Relaxed structures: Pm-3m CsAu(110) on Fd-3m Ge(110)

1 cell of CsAu(110) on 1 of Ge(110), with [001] along [1-10]; the film is strained by −5.0% and −5.0% in the plane and +2.9% along its normal. The learned potential PET-MAD placed the film on the substrate, for up to three pairs of terminations. DFT then relaxed up to 6 Å on each side of the interface, with the rest of the substrate held and the rest of the film rigid, and the same atoms of each slab alone.

The interface (8 Au, 8 Cs, 22 Ge and 2 H atoms), relaxed in r2SCAN+rVV10:
40
Lattice="4.0008 0 0 0 5.658 0 0 0 60.48" pbc="T T F"
H 0.011 1.942 7.277
H 2.002 5.136 7.274
Ge 0.004 2.852 8.519
Ge 2.004 4.229 8.519
Ge 2.004 0.001 10.491
Ge 0.004 1.418 10.49
Ge 0.002 2.829 12.493
Ge 2.003 4.246 12.493
Ge 2 0 14.494
Ge 0 1.415 14.494
Ge 0 2.829 16.494
Ge 2 4.244 16.494
Ge 2 0 18.495
Ge 0 1.415 18.495
Ge 0 2.829 20.495
Ge 2 4.244 20.495
Ge 2 0 22.495
Ge 0 1.415 22.495
Ge 3.988 2.832 24.497
Ge 1.989 4.244 24.497
Ge 3.976 1.438 26.516
Ge 1.991 5.654 26.51
Ge 0.023 2.779 28.601
Ge 1.96 4.293 28.576
Au 0.905 0.652 29.666
Cs 2.44 3.065 31.698
Cs 2.338 0.276 34.822
Au 0.351 3.105 34.8
Au 0.333 0.3 37.85
Cs 2.334 3.129 37.85
Cs 2.334 0.3 40.912
Au 0.333 3.129 40.912
Au 0.333 0.3 43.974
Cs 2.334 3.129 43.974
Cs 2.334 0.3 47.036
Au 0.333 3.129 47.036
Cs 2.331 3.127 50.037
Au 0.333 0.301 50.139
Au 0.329 3.131 52.98
Cs 2.333 0.3 53.199

The strained slab of Pm-3m CsAu(110) alone (8 Au and 8 Cs atoms), relaxed in r2SCAN+rVV10:
16
Lattice="4.0008 0 0 0 5.658 0 0 0 34.56" pbc="T T F"
Cs 2.273 3.169 6.51
Au 0.271 0.334 6.757
Au 0.283 3.163 9.572
Cs 2.288 0.333 9.703
Au 0.288 0.34 12.701
Cs 2.288 3.169 12.701
Cs 2.288 0.34 15.763
Au 0.288 3.169 15.763
Au 0.288 0.34 18.825
Cs 2.288 3.169 18.825
Cs 2.288 0.34 21.887
Au 0.288 3.169 21.887
Cs 2.285 3.167 24.888
Au 0.287 0.341 24.99
Au 0.283 3.171 27.831
Cs 2.288 0.34 28.05
